Relaxed point defects in Y4Rh3Pt9 (R-3m)

Each is one defect in a periodic cell, named by the atoms that it adds and removes. Nearby atoms may have rearranged, and its site needn't be the most stable one. Unless it was free, the lattice is the bulk crystal's, which may come from another functional.

One interstitial B atom (BPt27Rh9Y12), relaxed in r2SCAN with the lattice free:
49
Lattice="10.7608 0.0422 0.0564 5.3438 -9.2558 0 -0.0217 6.158 -8.7434" pbc="T T T"
Y 5.262 -2.991 -8.737
Rh 5.214 -0.06 -8.723
Rh 10.667 0.239 -8.69
Y 2.702 1.443 -8.737
Y 7.723 1.389 -8.698
B 1.311 3.851 -8.737
Rh 8.211 4.501 -8.684
Rh 2.985 4.826 -8.714
Pt 13.379 -3.085 -6.6
Pt 6.663 -0.764 -6.62
Pt 9.369 -0.741 -6.586
Pt 12.027 -0.731 -6.594
Pt 5.336 1.544 -6.592
Pt 1.336 3.862 -6.639
Pt 6.699 3.869 -6.563
Pt 3.998 -0.767 -6.464
Pt 8.024 -3.094 -6.393
Pt 10.719 1.544 -6.356
Pt 4.001 3.869 -6.381
Pt 9.361 3.906 -6.35
Y 5.334 -3.069 -5.073
Y 10.715 -3.07 -5.094
Y 2.675 1.544 -5.069
Y 8.017 1.569 -5.056
Pt 13.27 -1.585 -4.361
Pt 5.478 -6.083 -4.314
Pt 7.968 -1.398 -4.337
Rh 5.431 2.995 -4.337
Y 8.042 -4.613 -3.581
Y 13.41 -4.599 -3.606
Y 5.373 0.043 -3.619
Y 10.732 0.047 -3.602
Pt 10.734 -4.585 -2.294
Pt 4.044 -2.31 -2.319
Pt 9.408 -2.294 -2.282
Pt 2.678 0.047 -2.325
Pt 14.75 -6.9 -2.211
Pt 6.723 -6.928 -2.075
Pt 9.384 -6.921 -2.112
Pt 12.08 -6.904 -2.083
Pt 5.361 -4.58 -2.081
Pt 6.698 -2.283 -2.089
Pt 8.071 0.05 -2.055
Pt 12.072 -2.281 -2.036
Y 11.021 -9.048 0.023
Rh 8.082 -7.915 0.009
Rh 13.53 -7.6 0.048
Rh 10.413 -3.226 0.039
Rh 5.2 -2.917 0.015
